Relaxed structures: Cmcm NbB(001) on I41/amd Sn(101)

4 cells of NbB(001) on 3 of Sn(101), with [310] along [10-1]; the film is strained by +0.9% and +0.4% in the plane and −0.2% along its normal. The learned potential PET-MAD placed the film on the substrate, for up to three pairs of terminations. DFT then relaxed up to 6 Å on each side of the interface, with the rest of the substrate held and the rest of the film rigid, and the same atoms of each slab alone.

The interface (32 B, 32 Nb and 30 Sn atoms), relaxed in r2SCAN+rVV10:
94
Lattice="4.997 4.3863 0 -8.2739 4.3863 0 0 0 38.4" pbc="T T F"
Sn -4.315 3.974 6.831
Sn 0.109 3.974 6.831
Sn -3.741 8.36 6.831
Sn -2.705 1.502 7.436
Sn -6.555 5.889 7.436
Sn -2.131 5.889 7.436
Sn -5.43 2.998 9.499
Sn -1.006 2.998 9.499
Sn -4.857 7.385 9.499
Sn -7.632 4.948 10.164
Sn -3.209 4.948 10.164
Sn 1.215 4.948 10.164
Sn -2.13 2.013 12.293
Sn 2.294 2.013 12.293
Sn -1.557 6.4 12.293
Sn -4.342 3.955 12.992
Sn 0.082 3.955 12.992
Sn 4.505 3.955 12.992
Sn -7.019 5.375 14.934
Sn 1.689 5.57 15.074
Sn -2.73 5.181 15.257
Sn -4.874 7.353 15.627
Sn -0.927 2.809 15.777
Sn -0.771 7.313 16.039
Sn 0.991 4.188 17.555
Sn -3.784 4.207 17.961
Sn -3.309 7.998 18.059
Sn -6.15 5.987 18.505
Sn -1.536 2.3 18.944
Sn -1.089 5.926 18.978
Nb 0.145 0.596 20.547
Nb -3.999 2.809 20.544
Nb 0.603 3.88 20.49
Nb -3.619 6.084 20.455
B -2.083 4.233 20.64
B 2.086 2.034 20.735
B 2.474 5.299 20.66
B -1.637 7.538 20.676
B 1.049 2.152 22.137
Nb -1.495 2.483 22.084
Nb 3.073 3.583 22.093
B -3.099 4.365 22.107
Nb -5.633 4.645 22.099
B 1.476 5.452 22.121
Nb -1.072 5.754 22.085
B -2.675 7.619 22.114
Nb 0.11 0.6 23.685
B 2.084 2.026 23.706
Nb -4.025 2.797 23.682
Nb 0.541 3.898 23.675
B -2.058 4.217 23.694
B 2.516 5.318 23.701
Nb -3.598 6.083 23.679
B -1.631 7.501 23.702
B 1.076 2.151 25.271
Nb -1.511 2.477 25.261
Nb 3.053 3.572 25.265
B -3.058 4.345 25.268
Nb -5.651 4.665 25.263
B 1.508 5.441 25.27
Nb -1.082 5.766 25.258
B -2.63 7.631 25.269
Nb 0.099 0.604 26.841
B 2.086 2.028 26.841
Nb -4.038 2.797 26.841
Nb 0.529 3.894 26.841
B -2.051 4.221 26.841
B 2.516 5.318 26.841
Nb -3.608 6.087 26.841
B -1.621 7.511 26.841
B 1.077 2.152 28.412
Nb -1.505 2.476 28.429
Nb 3.062 3.573 28.429
B -3.059 4.346 28.412
Nb -5.642 4.67 28.429
B 1.508 5.442 28.412
Nb -1.075 5.766 28.429
B -2.629 7.635 28.412
Nb 0.088 0.605 30.047
B 2.116 2.02 29.973
Nb -4.049 2.798 30.047
Nb 0.518 3.894 30.047
B -2.021 4.213 29.973
B 2.546 5.309 29.973
Nb -3.619 6.088 30.047
B -1.591 7.503 29.973
B 1.178 2.14 31.467
Nb -1.587 2.485 31.543
Nb 2.98 3.582 31.543
B -2.959 4.333 31.467
Nb -5.724 4.678 31.543
B 1.608 5.43 31.467
Nb -1.157 5.775 31.543
B -2.529 7.623 31.467

The strained slab of Cmcm NbB(001) alone (32 B and 32 Nb atoms), relaxed in r2SCAN+rVV10:
64
Lattice="4.997 4.3863 0 -8.2739 4.3863 0 0 0 24" pbc="T T F"
Nb 0.159 0.576 6.552
B 1.974 2.017 6.61
Nb -3.978 2.769 6.552
Nb 0.589 3.865 6.552
B -2.163 4.21 6.611
B 2.404 5.306 6.611
Nb -3.548 6.059 6.552
B -1.733 7.499 6.611
Nb -1.505 2.45 8.01
Nb 3.062 3.547 8.01
Nb -5.642 4.644 8.01
Nb -1.075 5.74 8.01
B 1.029 2.137 8.104
B -3.108 4.33 8.104
B 1.459 5.427 8.104
B -2.678 7.62 8.104
Nb 0.103 0.583 9.637
B 2.074 2.002 9.645
Nb -4.034 2.776 9.637
Nb 0.533 3.873 9.637
B -2.063 4.196 9.645
B 2.504 5.292 9.645
Nb -3.604 6.066 9.637
B -1.633 7.485 9.645
B 1.07 2.132 11.226
Nb -1.526 2.456 11.207
Nb 3.041 3.552 11.207
B -3.067 4.325 11.226
Nb -5.663 4.649 11.207
B 1.5 5.422 11.226
Nb -1.096 5.745 11.207
B -2.637 7.615 11.226
Nb 0.089 0.586 12.789
B 2.075 2.01 12.789
Nb -4.048 2.779 12.789
Nb 0.519 3.876 12.789
B -2.062 4.203 12.789
B 2.505 5.3 12.789
Nb -3.618 6.069 12.789
B -1.632 7.493 12.789
B 1.067 2.134 14.36
Nb -1.515 2.458 14.377
Nb 3.051 3.555 14.377
B -3.07 4.327 14.36
Nb -5.652 4.651 14.377
B 1.497 5.424 14.36
Nb -1.085 5.748 14.377
B -2.64 7.617 14.36
B 2.106 2.001 15.921
B -2.031 4.194 15.921
B 2.536 5.291 15.921
B -1.601 7.484 15.921
Nb 0.077 0.586 15.995
Nb -4.06 2.78 15.995
Nb 0.507 3.876 15.995
Nb -3.63 6.069 15.995
B 1.168 2.122 17.415
B -2.969 4.315 17.415
B 1.598 5.412 17.415
B -2.539 7.605 17.415
Nb -1.598 2.467 17.491
Nb 2.969 3.563 17.491
Nb -5.735 4.66 17.491
Nb -1.168 5.757 17.491
